Relaxed crystal structures

NbNCl2 (Imm2), relaxed in r2SCAN+rVV10:
{"group": "Imm2", "cell": {"a": 3.615, "b": 11.497, "c": 4.089}, "sites": [["Nb", "2a", 0, 0, 0], ["N", "2a", 0, 0, 0.4175], ["Cl", "4d", 0.5, 0.148, 0.9167]]}

NbSCl2 (C2), relaxed in r2SCAN+rVV10:
{"group": "C2", "cell": {"a": 11.731, "b": 4.955, "c": 6.718, "beta": 107.18}, "sites": [["Nb", "4c", 0.0001, 0, 0.2212], ["S", "4c", 0.0008, 0.4359, 0.2472], ["Cl", "4c", 0.1694, 0.9305, 0.0873], ["Cl", "4c", 0.1474, 0.9211, 0.576]]}

NbSCl (R3m), relaxed in PBE+D3:
{"group": "R3m", "cell": {"a": 3.253, "c": 18.474}, "sites": [["Nb", "3a", 0, 0, 0], ["S", "3a", 0, 0, 0.4184], ["Cl", "3a", 0, 0, 0.243]]}

NbSeCl (R3m), relaxed in r2SCAN+rVV10:
{"group": "R3m", "cell": {"a": 3.338, "c": 19.486}, "sites": [["Nb", "3a", 0, 0, 0], ["Se", "3a", 0, 0, 0.4204], ["Cl", "3a", 0, 0, 0.2489]]}

NbS2Cl2 (P-1), relaxed in r2SCAN+rVV10:
{"group": "P-1", "cell": {"a": 6.275, "b": 6.377, "c": 7.047, "alpha": 67.67, "beta": 67.57, "gamma": 60.51}, "sites": [["Nb", "2i", 0.128, 0.2423, 0.0003], ["S", "2i", 0.0673, 0.5894, 0.6789], ["S", "2i", 0.2493, 0.4598, 0.141], ["Cl", "2i", 0.1718, 0.976, 0.7731], ["Cl", "2i", 0.4175, 0.8499, 0.2272]]}

Nb2S3Cl4 (P1), relaxed in r2SCAN+rVV10:
{"group": "P1", "cell": {"a": 6.191, "b": 6.287, "c": 7.017, "alpha": 66.42, "beta": 66.61, "gamma": 60.46}, "sites": [["Nb", "1a", 0.129, 0.2415, 0], ["Nb", "1a", 0.8735, 0.7556, -0.0003], ["S", "1a", 0.0642, 0.596, 0.6748], ["S", "1a", 0.7471, 0.5406, 0.8629], ["S", "1a", 0.0909, 0.4228, 0.249], ["Cl", "1a", 0.19, 0.95, 0.7819], ["Cl", "1a", 0.817, 0.0389, 0.237], ["Cl", "1a", 0.4314, 0.8185, 0.2366], ["Cl", "1a", 0.5756, 0.179, 0.7804]]}

Nb2Se3Cl4 (P1), relaxed in r2SCAN+rVV10:
{"group": "P1", "cell": {"a": 6.207, "b": 6.428, "c": 7.309, "alpha": 65.96, "beta": 67.22, "gamma": 61.09}, "sites": [["Nb", "1a", 0.129, 0.242, 0], ["Nb", "1a", 0.8742, 0.7546, 0.0005], ["Se", "1a", 0.0746, 0.6087, 0.6643], ["Se", "1a", 0.7207, 0.5415, 0.8705], ["Se", "1a", 0.1084, 0.414, 0.2534], ["Cl", "1a", 0.1758, 0.9639, 0.7913], ["Cl", "1a", 0.8287, 0.031, 0.2297], ["Cl", "1a", 0.4391, 0.8187, 0.2305], ["Cl", "1a", 0.5731, 0.169, 0.7899]]}
